Relaxed point defects in TaV2C (C2221)

Each is one defect in a periodic cell, named by the atoms that it adds and removes. Nearby atoms may have rearranged, and its site needn't be the most stable one. Unless it was free, the lattice is the bulk crystal's, which may come from another functional.

One C vacancy (C11Ta12V24), relaxed in r2SCAN:
47
Lattice="0 -9.2656 0 0 0 -9.4059 7.0618 4.6328 4.7029" pbc="T T T"
V 0.973 -7.662 -7.253
Ta 1.103 -4.615 -7.051
Ta 3.432 0.004 -7.059
V 3.311 -6.265 -6.865
V 0.98 -1.648 -6.869
C 0.008 -3.154 -5.873
C 4.704 -3.153 -5.88
C 2.358 1.48 -5.877
V 1.383 -6.264 -4.899
V 3.751 -1.632 -4.892
V 6.082 2.984 -4.888
Ta 3.63 -4.628 -4.698
Ta 1.283 0.003 -4.709
Ta 5.958 0.018 -4.706
V 1.381 -2.987 -4.494
V 6.089 -3.029 -4.504
V 3.74 1.64 -4.502
C 0 -6.098 -3.527
C 4.703 -6.113 -3.514
C 2.37 -1.465 -3.524
V 0.951 -7.618 -2.524
V 3.35 -2.988 -2.546
V 5.684 1.625 -2.54
Ta 1.074 -4.641 -2.333
Ta 5.789 -4.642 -2.345
V 5.839 -1.646 -2.306
Ta 3.438 0.007 -2.335
V 0.98 -1.641 -2.161
V 3.315 -6.274 -2.143
C 4.754 -3.109 -1.208
C 2.308 -7.742 -1.143
V 3.747 -1.641 -0.209
V 6.082 2.992 -0.19
V 1.223 -6.279 -0.045
Ta 3.624 -4.626 -0.017
Ta 1.273 -0.009 -0.007
Ta 5.987 -0.008 -0.018
V 1.378 -3.008 0.189
V 6.11 -2.985 0.172
V 3.712 1.645 0.194
C 4.692 -6.098 1.173
C 2.359 -1.48 1.163
V 5.68 1.646 2.142
V 3.322 -2.993 2.151
Ta 5.779 -4.63 2.358
V 5.679 -1.632 2.547
C 7.054 1.479 3.521
